Relaxed surfaces of Cu2ZnIn2S5 (C2221)

Miller indices refer to the conventional cell with roughly a = 27.4 Å, b = 5.5 Å, c = 5.5 Å. A slab's termination, or an adsorbate's site, needn't be the most stable one. Unless it was free, the lattice is the bulk crystal's, which may come from another functional.

A (011) slab with CO added as an adsorbate (1 C, 20 Cu, 20 In, 1 O, 50 S and 10 Zn atoms), relaxed in r2SCAN+rVV10 with the first 56 atoms held:
102
Lattice="7.735 0 0 0 27.559 0 0 0 22.3034" pbc="T T F"
S 5.763 5.611 5.77
S 2.151 10.927 5.779
S 6.045 16.478 5.774
S 1.69 27.551 5.788
S 5.831 0.066 5.942
S 1.888 5.635 5.933
S 5.729 10.995 5.936
S 1.888 16.584 5.92
S 2.095 21.984 5.988
S 5.691 22.016 5.997
In 3.672 1.057 6.524
Zn 3.908 6.594 6.478
Zn 7.61 6.614 6.485
In 0.161 11.969 6.512
In 4.059 17.544 6.487
Cu 7.711 1.12 6.571
Cu 3.858 12.066 6.571
Cu 0.013 17.622 6.562
In 0.034 23.064 6.563
Cu 3.888 23.125 6.636
Cu 5.765 4.471 7.739
Cu 5.785 15.386 7.747
Cu 1.883 9.832 7.755
Cu 1.959 26.478 7.773
S 7.538 2.927 7.856
S 3.985 13.877 7.857
S 0.01 19.428 7.87
Zn 1.982 20.715 7.916
Zn 5.784 20.742 7.93
S 3.735 24.942 7.9
In 1.882 4.255 7.979
S 0.088 8.332 7.984
S 3.656 8.286 7.996
In 5.708 9.636 7.989
In 1.872 15.194 7.962
In 5.841 26.252 7.992
S 3.986 2.954 8.055
S 7.549 13.84 8.065
S 3.895 19.386 8.095
S 0.194 24.94 8.122
S 5.796 5.652 9.746
S 2.031 0.129 9.761
S 1.82 11.04 9.752
S 5.695 16.574 9.758
In 7.718 1.526 9.902
Cu 3.85 1.563 9.902
Zn 3.85 6.955 9.902
Zn 7.718 7.003 9.902
Cu 7.718 12.444 9.902
In 3.85 12.471 9.902
Cu 3.85 17.956 9.902
In 7.718 18.014 9.902
S 1.815 22.034 9.894
S 5.886 22.034 9.909
In 3.85 23.458 9.902
Cu 7.718 23.456 9.902
S 5.671 0.126 10.043
S 2.005 16.574 10.046
S 1.905 5.649 10.059
S 5.88 11.039 10.052
S 0.152 13.84 11.737
S 3.81 19.39 11.707
S 7.507 24.932 11.686
S 3.716 2.947 11.753
In 5.818 4.254 11.826
S 4.043 8.286 11.807
S 7.61 8.332 11.819
In 1.99 9.636 11.814
In 5.83 15.197 11.842
In 1.864 26.238 11.798
S 3.719 13.877 11.948
S 7.693 19.443 11.934
Zn 5.713 20.732 11.888
Zn 1.928 20.756 11.869
S 3.949 24.905 11.903
S 0.158 2.914 11.957
Cu 5.812 9.834 12.048
Cu 5.711 26.442 12.012
Cu 1.929 4.457 12.063
Cu 1.918 15.38 12.056
Cu 7.721 1.095 13.229
Cu 3.853 12.064 13.231
Cu 7.698 17.634 13.233
In 4.031 1.038 13.268
Zn 0.088 6.618 13.321
Zn 3.793 6.597 13.328
In 7.543 11.972 13.294
In 3.644 17.551 13.317
In 7.675 23.061 13.254
S 5.593 22.024 13.792
S 2.042 22.058 13.771
Cu 3.834 23.542 13.803
S 1.873 0.042 13.855
S 5.811 5.636 13.871
S 1.976 10.998 13.865
S 5.819 16.596 13.878
S 1.936 5.608 14.027
S 5.555 10.925 14.028
S 1.659 16.48 14.024
S 6.007 27.517 14.001
C 3.824 24.594 15.303
O 3.811 25.192 16.268

A (011) slab with CO added as an adsorbate (1 C, 20 Cu, 20 In, 1 O, 50 S and 10 Zn atoms), relaxed in r2SCAN+rVV10 with the first 56 atoms held:
102
Lattice="7.735 0 0 0 27.559 0 0 0 22.3034" pbc="T T F"
S 5.763 5.611 5.77
S 2.151 10.927 5.779
S 6.045 16.478 5.774
S 1.69 27.551 5.788
S 5.831 0.066 5.942
S 1.888 5.635 5.933
S 5.729 10.995 5.936
S 1.888 16.584 5.92
S 2.095 21.984 5.988
S 5.691 22.016 5.997
In 3.672 1.057 6.524
Zn 3.908 6.594 6.478
Zn 7.61 6.614 6.485
In 0.161 11.969 6.512
In 4.059 17.544 6.487
Cu 7.711 1.12 6.571
Cu 3.858 12.066 6.571
Cu 0.013 17.622 6.562
In 0.034 23.064 6.563
Cu 3.888 23.125 6.636
Cu 5.765 4.471 7.739
Cu 5.785 15.386 7.747
Cu 1.883 9.832 7.755
Cu 1.959 26.478 7.773
S 7.538 2.927 7.856
S 3.985 13.877 7.857
S 0.01 19.428 7.87
Zn 1.982 20.715 7.916
Zn 5.784 20.742 7.93
S 3.735 24.942 7.9
In 1.882 4.255 7.979
S 0.088 8.332 7.984
S 3.656 8.286 7.996
In 5.708 9.636 7.989
In 1.872 15.194 7.962
In 5.841 26.252 7.992
S 3.986 2.954 8.055
S 7.549 13.84 8.065
S 3.895 19.386 8.095
S 0.194 24.94 8.122
S 5.796 5.652 9.746
S 2.031 0.129 9.761
S 1.82 11.04 9.752
S 5.695 16.574 9.758
In 7.718 1.526 9.902
Cu 3.85 1.563 9.902
Zn 3.85 6.955 9.902
Zn 7.718 7.003 9.902
Cu 7.718 12.444 9.902
In 3.85 12.471 9.902
Cu 3.85 17.956 9.902
In 7.718 18.014 9.902
S 1.815 22.034 9.894
S 5.886 22.034 9.909
In 3.85 23.458 9.902
Cu 7.718 23.456 9.902
S 5.67 0.126 10.045
S 2.004 16.575 10.04
S 1.905 5.651 10.057
S 5.881 11.04 10.052
S 3.716 2.952 11.748
S 0.156 13.842 11.736
S 3.8 19.387 11.708
S 7.507 24.937 11.684
In 5.818 4.257 11.826
S 4.045 8.286 11.807
S 7.612 8.332 11.82
In 1.992 9.635 11.815
In 5.845 15.212 11.845
In 1.861 26.252 11.811
S 0.161 2.926 11.949
S 3.73 13.886 11.949
S 7.685 19.405 11.932
Zn 1.899 20.73 11.864
Zn 5.728 20.702 11.876
S 3.962 24.933 11.911
Cu 5.815 9.836 12.048
Cu 1.931 15.374 12.048
Cu 5.738 26.471 12.031
Cu 1.933 4.465 12.062
Cu 7.717 1.12 13.234
Cu 3.848 12.072 13.231
Cu 3.804 23.108 13.164
In 7.663 23.063 13.245
In 4.026 1.057 13.282
Zn 0.088 6.618 13.322
Zn 3.795 6.598 13.329
In 7.543 11.971 13.289
In 3.602 17.532 13.303
S 1.999 21.997 13.805
S 5.604 21.971 13.807
S 1.866 0.067 13.86
S 5.812 5.636 13.873
S 1.975 10.999 13.864
S 5.788 16.625 13.861
Cu 7.62 18.1 13.876
S 1.937 5.611 14.029
S 5.552 10.931 14.025
S 1.574 16.532 13.959
S 6.007 27.546 14.015
C 7.567 19.182 15.351
O 7.594 19.79 16.309

A (011) slab with CO added as an adsorbate (1 C, 20 Cu, 20 In, 1 O, 50 S and 10 Zn atoms), relaxed in r2SCAN+rVV10 with the first 56 atoms held:
102
Lattice="7.735 0 0 0 27.559 0 0 0 22.3034" pbc="T T F"
S 5.763 5.611 5.77
S 2.151 10.927 5.779
S 6.045 16.478 5.774
S 1.69 27.551 5.788
S 5.831 0.066 5.942
S 1.888 5.635 5.933
S 5.729 10.995 5.936
S 1.888 16.584 5.92
S 2.095 21.984 5.988
S 5.691 22.016 5.997
In 3.672 1.057 6.524
Zn 3.908 6.594 6.478
Zn 7.61 6.614 6.485
In 0.161 11.969 6.512
In 4.059 17.544 6.487
Cu 7.711 1.12 6.571
Cu 3.858 12.066 6.571
Cu 0.013 17.622 6.562
In 0.034 23.064 6.563
Cu 3.888 23.125 6.636
Cu 5.765 4.471 7.739
Cu 5.785 15.386 7.747
Cu 1.883 9.832 7.755
Cu 1.959 26.478 7.773
S 7.538 2.927 7.856
S 3.985 13.877 7.857
S 0.01 19.428 7.87
Zn 1.982 20.715 7.916
Zn 5.784 20.742 7.93
S 3.735 24.942 7.9
In 1.882 4.255 7.979
S 0.088 8.332 7.984
S 3.656 8.286 7.996
In 5.708 9.636 7.989
In 1.872 15.194 7.962
In 5.841 26.252 7.992
S 3.986 2.954 8.055
S 7.549 13.84 8.065
S 3.895 19.386 8.095
S 0.194 24.94 8.122
S 5.796 5.652 9.746
S 2.031 0.129 9.761
S 1.82 11.04 9.752
S 5.695 16.574 9.758
In 7.718 1.526 9.902
Cu 3.85 1.563 9.902
Zn 3.85 6.955 9.902
Zn 7.718 7.003 9.902
Cu 7.718 12.444 9.902
In 3.85 12.471 9.902
Cu 3.85 17.956 9.902
In 7.718 18.014 9.902
S 1.815 22.034 9.894
S 5.886 22.034 9.909
In 3.85 23.458 9.902
Cu 7.718 23.456 9.902
S 5.67 0.127 10.042
S 5.885 11.047 10.049
S 2.004 16.57 10.049
S 1.904 5.655 10.052
S 3.708 2.956 11.747
S 0.152 13.828 11.748
S 3.806 19.387 11.706
S 7.507 24.939 11.683
In 5.792 4.286 11.843
S 4.07 8.293 11.778
S 7.63 8.326 11.827
In 2.012 9.617 11.793
In 5.831 15.193 11.842
In 1.859 26.255 11.812
S 0.137 2.937 11.945
S 7.691 19.427 11.934
Zn 1.916 20.745 11.873
Zn 5.72 20.717 11.888
S 3.964 24.941 11.904
Cu 1.909 4.454 12.049
Cu 5.831 9.832 12.039
S 3.721 13.867 11.955
Cu 5.741 26.478 12.029
Cu 1.92 15.374 12.059
Cu 7.711 1.126 13.226
Cu 3.849 12.054 13.236
Cu 7.693 17.622 13.24
Cu 3.813 23.124 13.167
In 7.666 23.067 13.245
In 4.025 1.061 13.275
Zn 0.161 6.598 13.325
In 7.541 11.93 13.265
In 3.644 17.549 13.316
Zn 3.9 6.837 13.567
S 2.009 22.015 13.808
S 5.605 21.983 13.815
S 1.861 0.074 13.855
S 5.878 5.653 13.89
S 1.977 10.97 13.86
S 5.814 16.586 13.881
S 2.036 5.626 13.987
S 5.549 10.904 14.034
S 1.661 16.475 14.027
S 6.004 27.55 14.015
C 3.922 8.166 15.299
O 3.781 8.589 16.329

A (011) slab with CO added as an adsorbate (1 C, 20 Cu, 20 In, 1 O, 50 S and 10 Zn atoms), relaxed in r2SCAN+rVV10 with the first 56 atoms held:
102
Lattice="7.735 0 0 0 27.559 0 0 0 22.3034" pbc="T T F"
S 5.763 5.611 5.77
S 2.151 10.927 5.779
S 6.045 16.478 5.774
S 1.69 27.551 5.788
S 5.831 0.066 5.942
S 1.888 5.635 5.933
S 5.729 10.995 5.936
S 1.888 16.584 5.92
S 2.095 21.984 5.988
S 5.691 22.016 5.997
In 3.672 1.057 6.524
Zn 3.908 6.594 6.478
Zn 7.61 6.614 6.485
In 0.161 11.969 6.512
In 4.059 17.544 6.487
Cu 7.711 1.12 6.571
Cu 3.858 12.066 6.571
Cu 0.013 17.622 6.562
In 0.034 23.064 6.563
Cu 3.888 23.125 6.636
Cu 5.765 4.471 7.739
Cu 5.785 15.386 7.747
Cu 1.883 9.832 7.755
Cu 1.959 26.478 7.773
S 7.538 2.927 7.856
S 3.985 13.877 7.857
S 0.01 19.428 7.87
Zn 1.982 20.715 7.916
Zn 5.784 20.742 7.93
S 3.735 24.942 7.9
In 1.882 4.255 7.979
S 0.088 8.332 7.984
S 3.656 8.286 7.996
In 5.708 9.636 7.989
In 1.872 15.194 7.962
In 5.841 26.252 7.992
S 3.986 2.954 8.055
S 7.549 13.84 8.065
S 3.895 19.386 8.095
S 0.194 24.94 8.122
S 5.796 5.652 9.746
S 2.031 0.129 9.761
S 1.82 11.04 9.752
S 5.695 16.574 9.758
In 7.718 1.526 9.902
Cu 3.85 1.563 9.902
Zn 3.85 6.955 9.902
Zn 7.718 7.003 9.902
Cu 7.718 12.444 9.902
In 3.85 12.471 9.902
Cu 3.85 17.956 9.902
In 7.718 18.014 9.902
S 1.815 22.034 9.894
S 5.886 22.034 9.909
In 3.85 23.458 9.902
Cu 7.718 23.456 9.902
S 5.671 0.128 10.048
S 2.005 16.574 10.045
S 1.906 5.648 10.06
S 5.88 11.039 10.052
S 0.15 13.84 11.738
S 3.803 19.406 11.704
S 7.504 24.92 11.672
S 3.719 2.942 11.758
In 5.819 4.254 11.826
S 4.043 8.285 11.807
S 7.612 8.332 11.819
In 1.992 9.637 11.814
In 5.828 15.198 11.844
In 1.846 26.234 11.791
S 3.717 13.875 11.947
S 7.688 19.431 11.934
Zn 5.728 20.735 11.901
Zn 1.902 20.761 11.883
S 3.959 24.94 11.91
S 0.161 2.917 11.956
Cu 5.815 9.836 12.049
Cu 5.749 26.458 12.032
Cu 1.935 4.459 12.063
Cu 1.918 15.384 12.056
Cu 7.726 1.108 13.237
Cu 3.849 12.064 13.232
Cu 7.69 17.624 13.239
Cu 3.807 23.132 13.186
In 4.038 1.021 13.255
Zn 0.089 6.62 13.323
Zn 3.793 6.597 13.328
In 7.539 11.971 13.291
In 3.64 17.562 13.303
In 7.653 23.163 13.382
S 1.995 22.024 13.818
S 5.602 21.989 13.833
S 1.873 0.044 13.855
S 5.812 5.635 13.872
S 1.972 10.997 13.866
S 5.808 16.594 13.879
S 1.936 5.607 14.029
S 5.552 10.923 14.029
S 1.661 16.483 14.024
S 6.019 27.528 14.026
C 7.675 24.755 15.4
O 7.734 25.267 16.396

A (011) slab (20 Cu, 20 In, 50 S and 10 Zn atoms), relaxed in r2SCAN+rVV10 with the first 56 atoms held:
100
Lattice="7.735 0 0 0 27.559 0 0 0 22.3034" pbc="T T F"
S 5.763 5.611 5.77
S 2.151 10.927 5.779
S 6.045 16.478 5.774
S 1.69 27.551 5.788
S 5.831 0.066 5.942
S 1.888 5.635 5.933
S 5.729 10.995 5.936
S 1.888 16.584 5.92
S 2.095 21.984 5.988
S 5.691 22.016 5.997
In 3.672 1.057 6.524
Zn 3.908 6.594 6.478
Zn 7.61 6.614 6.485
In 0.161 11.969 6.512
In 4.059 17.544 6.487
Cu 7.711 1.12 6.571
Cu 3.858 12.066 6.571
Cu 0.013 17.622 6.562
In 0.034 23.064 6.563
Cu 3.888 23.125 6.636
Cu 5.765 4.471 7.739
Cu 5.785 15.386 7.747
Cu 1.883 9.832 7.755
Cu 1.959 26.478 7.773
S 7.538 2.927 7.856
S 3.985 13.877 7.857
S 0.01 19.428 7.87
Zn 1.982 20.715 7.916
Zn 5.784 20.742 7.93
S 3.735 24.942 7.9
In 1.882 4.255 7.979
S 0.088 8.332 7.984
S 3.656 8.286 7.996
In 5.708 9.636 7.989
In 1.872 15.194 7.962
In 5.841 26.252 7.992
S 3.986 2.954 8.055
S 7.549 13.84 8.065
S 3.895 19.386 8.095
S 0.194 24.94 8.122
S 5.796 5.652 9.746
S 2.031 0.129 9.761
S 1.82 11.04 9.752
S 5.695 16.574 9.758
In 7.718 1.526 9.902
Cu 3.85 1.563 9.902
Zn 3.85 6.955 9.902
Zn 7.718 7.003 9.902
Cu 7.718 12.444 9.902
In 3.85 12.471 9.902
Cu 3.85 17.956 9.902
In 7.718 18.014 9.902
S 1.815 22.034 9.894
S 5.886 22.034 9.909
In 3.85 23.458 9.902
Cu 7.718 23.456 9.902
S 5.671 0.129 10.043
S 2.005 16.574 10.046
S 1.905 5.653 10.056
S 5.88 11.04 10.052
S 3.716 2.953 11.748
S 0.153 13.839 11.737
S 3.806 19.387 11.708
S 7.507 24.942 11.682
In 5.818 4.256 11.825
S 4.045 8.287 11.807
S 7.612 8.333 11.82
In 1.992 9.635 11.814
In 5.831 15.196 11.842
In 1.862 26.252 11.81
S 0.163 2.929 11.946
S 3.719 13.877 11.946
S 7.69 19.43 11.933
Zn 1.917 20.744 11.874
Zn 5.718 20.717 11.889
S 3.967 24.942 11.905
Cu 5.817 9.836 12.05
Cu 5.74 26.48 12.032
Cu 1.935 4.47 12.063
Cu 1.92 15.38 12.059
Cu 7.721 1.124 13.231
Cu 3.85 12.066 13.231
Cu 7.693 17.625 13.239
Cu 3.812 23.134 13.181
In 7.667 23.068 13.244
In 4.027 1.057 13.281
Zn 0.09 6.619 13.324
Zn 3.794 6.599 13.33
In 7.543 11.97 13.292
In 3.641 17.546 13.317
S 2.009 22.017 13.806
S 5.606 21.986 13.815
S 1.867 0.067 13.859
S 5.813 5.637 13.872
S 1.975 10.997 13.866
S 5.814 16.59 13.881
S 1.938 5.611 14.032
S 5.554 10.927 14.028
S 1.657 16.476 14.028
S 6.01 27.553 14.016

A (011) slab (20 Cu, 20 In, 50 S and 10 Zn atoms), relaxed in HSE06+D4 with the first 56 atoms held:
100
Lattice="7.735 0 0 0 27.559 0 0 0 22.3034" pbc="T T F"
S 5.763 5.611 5.77
S 2.151 10.927 5.779
S 6.045 16.478 5.774
S 1.69 27.551 5.788
S 5.831 0.066 5.942
S 1.888 5.635 5.933
S 5.729 10.995 5.936
S 1.888 16.584 5.92
S 2.095 21.984 5.988
S 5.691 22.016 5.997
In 3.672 1.057 6.524
Zn 3.908 6.594 6.478
Zn 7.61 6.614 6.485
In 0.161 11.969 6.512
In 4.059 17.544 6.487
Cu 7.711 1.12 6.571
Cu 3.858 12.066 6.571
Cu 0.013 17.622 6.562
In 0.034 23.064 6.563
Cu 3.888 23.125 6.636
Cu 5.765 4.471 7.739
Cu 5.785 15.386 7.747
Cu 1.883 9.832 7.755
Cu 1.959 26.478 7.773
S 7.538 2.927 7.856
S 3.985 13.877 7.857
S 0.01 19.428 7.87
Zn 1.982 20.715 7.916
Zn 5.784 20.742 7.93
S 3.735 24.942 7.9
In 1.882 4.255 7.979
S 0.088 8.332 7.984
S 3.656 8.286 7.996
In 5.708 9.636 7.989
In 1.872 15.194 7.962
In 5.841 26.252 7.992
S 3.986 2.954 8.055
S 7.549 13.84 8.065
S 3.895 19.386 8.095
S 0.194 24.94 8.122
S 5.796 5.652 9.746
S 2.031 0.129 9.761
S 1.82 11.04 9.752
S 5.695 16.574 9.758
In 7.718 1.526 9.902
Cu 3.85 1.563 9.902
Zn 3.85 6.955 9.902
Zn 7.718 7.003 9.902
Cu 7.718 12.444 9.902
In 3.85 12.471 9.902
Cu 3.85 17.956 9.902
In 7.718 18.014 9.902
S 1.815 22.034 9.894
S 5.886 22.034 9.909
In 3.85 23.458 9.902
Cu 7.718 23.456 9.902
S 5.704 0.116 10.027
S 1.905 5.646 10.035
S 5.847 11.031 10.035
S 1.975 16.569 10.025
S 3.805 19.389 11.726
S 7.549 24.942 11.704
S 3.745 2.951 11.761
In 5.816 4.27 11.805
S 3.999 8.283 11.81
S 7.623 8.327 11.814
In 1.972 9.643 11.791
S 0.109 13.839 11.754
In 5.81 15.198 11.812
In 1.879 26.258 11.784
S 0.126 2.926 11.918
S 3.731 13.874 11.913
S 7.69 19.423 11.907
Zn 1.91 20.74 11.869
Zn 5.725 20.715 11.88
S 3.949 24.934 11.875
Cu 5.787 9.801 12.047
Cu 5.762 26.451 12.033
Cu 1.927 4.45 12.06
Cu 1.895 15.36 12.05
Cu 3.796 23.143 13.205
In 7.678 23.08 13.247
In 4.019 1.085 13.299
Cu 7.679 1.143 13.263
Zn 0.091 6.637 13.348
In 7.552 12.002 13.32
Cu 3.884 12.093 13.264
In 3.659 17.57 13.331
Cu 7.715 17.644 13.271
Zn 3.778 6.609 13.357
S 1.88 0.065 13.819
S 5.808 5.634 13.844
S 1.961 10.995 13.833
S 1.977 21.995 13.819
S 5.638 21.992 13.807
S 5.798 16.563 13.851
S 1.927 5.601 14.049
S 5.602 10.923 14.047
S 1.709 16.478 14.043
S 5.954 27.546 14.043

A (011) slab with CO added as an adsorbate (1 C, 20 Cu, 20 In, 1 O, 50 S and 10 Zn atoms), relaxed in HSE06+D4 with the first 56 atoms held:
102
Lattice="7.735 0 0 0 27.559 0 0 0 22.3034" pbc="T T F"
S 5.763 5.611 5.77
S 2.151 10.927 5.779
S 6.045 16.478 5.774
S 1.69 27.551 5.788
S 5.831 0.066 5.942
S 1.888 5.635 5.933
S 5.729 10.995 5.936
S 1.888 16.584 5.92
S 2.095 21.984 5.988
S 5.691 22.016 5.997
In 3.672 1.057 6.524
Zn 3.908 6.594 6.478
Zn 7.61 6.614 6.485
In 0.161 11.969 6.512
In 4.059 17.544 6.487
Cu 7.711 1.12 6.571
Cu 3.858 12.066 6.571
Cu 0.013 17.622 6.562
In 0.034 23.064 6.563
Cu 3.888 23.125 6.636
Cu 5.765 4.471 7.739
Cu 5.785 15.386 7.747
Cu 1.883 9.832 7.755
Cu 1.959 26.478 7.773
S 7.538 2.927 7.856
S 3.985 13.877 7.857
S 0.01 19.428 7.87
Zn 1.982 20.715 7.916
Zn 5.784 20.742 7.93
S 3.735 24.942 7.9
In 1.882 4.255 7.979
S 0.088 8.332 7.984
S 3.656 8.286 7.996
In 5.708 9.636 7.989
In 1.872 15.194 7.962
In 5.841 26.252 7.992
S 3.986 2.954 8.055
S 7.549 13.84 8.065
S 3.895 19.386 8.095
S 0.194 24.94 8.122
S 5.796 5.652 9.746
S 2.031 0.129 9.761
S 1.82 11.04 9.752
S 5.695 16.574 9.758
In 7.718 1.526 9.902
Cu 3.85 1.563 9.902
Zn 3.85 6.955 9.902
Zn 7.718 7.003 9.902
Cu 7.718 12.444 9.902
In 3.85 12.471 9.902
Cu 3.85 17.956 9.902
In 7.718 18.014 9.902
S 1.815 22.034 9.894
S 5.886 22.034 9.909
In 3.85 23.458 9.902
Cu 7.718 23.456 9.902
S 5.702 0.119 10.023
S 1.904 5.644 10.035
S 5.849 11.035 10.032
S 1.976 16.571 10.023
S 3.811 19.393 11.724
S 7.546 24.939 11.706
S 3.738 2.945 11.765
In 5.813 4.259 11.799
S 4.002 8.289 11.804
S 7.615 8.334 11.809
In 1.969 9.639 11.788
S 0.113 13.841 11.753
In 5.81 15.195 11.81
In 1.885 26.241 11.769
S 0.125 2.917 11.923
S 3.727 13.88 11.908
S 7.695 19.441 11.904
Zn 5.72 20.734 11.883
Zn 1.927 20.757 11.866
S 3.942 24.908 11.869
Cu 5.782 9.818 12.046
Cu 5.735 26.43 12.013
Cu 1.919 4.448 12.056
Cu 1.895 15.371 12.05
In 4.014 1.063 13.278
Cu 7.691 1.122 13.256
Zn 0.083 6.64 13.337
Zn 3.776 6.612 13.347
In 7.551 11.995 13.305
Cu 3.875 12.095 13.253
In 3.658 17.567 13.316
Cu 7.711 17.657 13.258
In 7.688 23.076 13.255
S 1.885 0.035 13.814
S 5.803 5.627 13.836
S 1.958 10.991 13.827
S 5.799 16.568 13.841
S 5.628 22.03 13.787
S 2.023 22.053 13.775
Cu 3.836 23.538 13.767
S 1.922 5.607 14.037
S 5.596 10.936 14.042
S 1.704 16.494 14.037
S 5.953 27.532 14.02
C 3.841 24.613 15.299
O 3.864 25.191 16.265
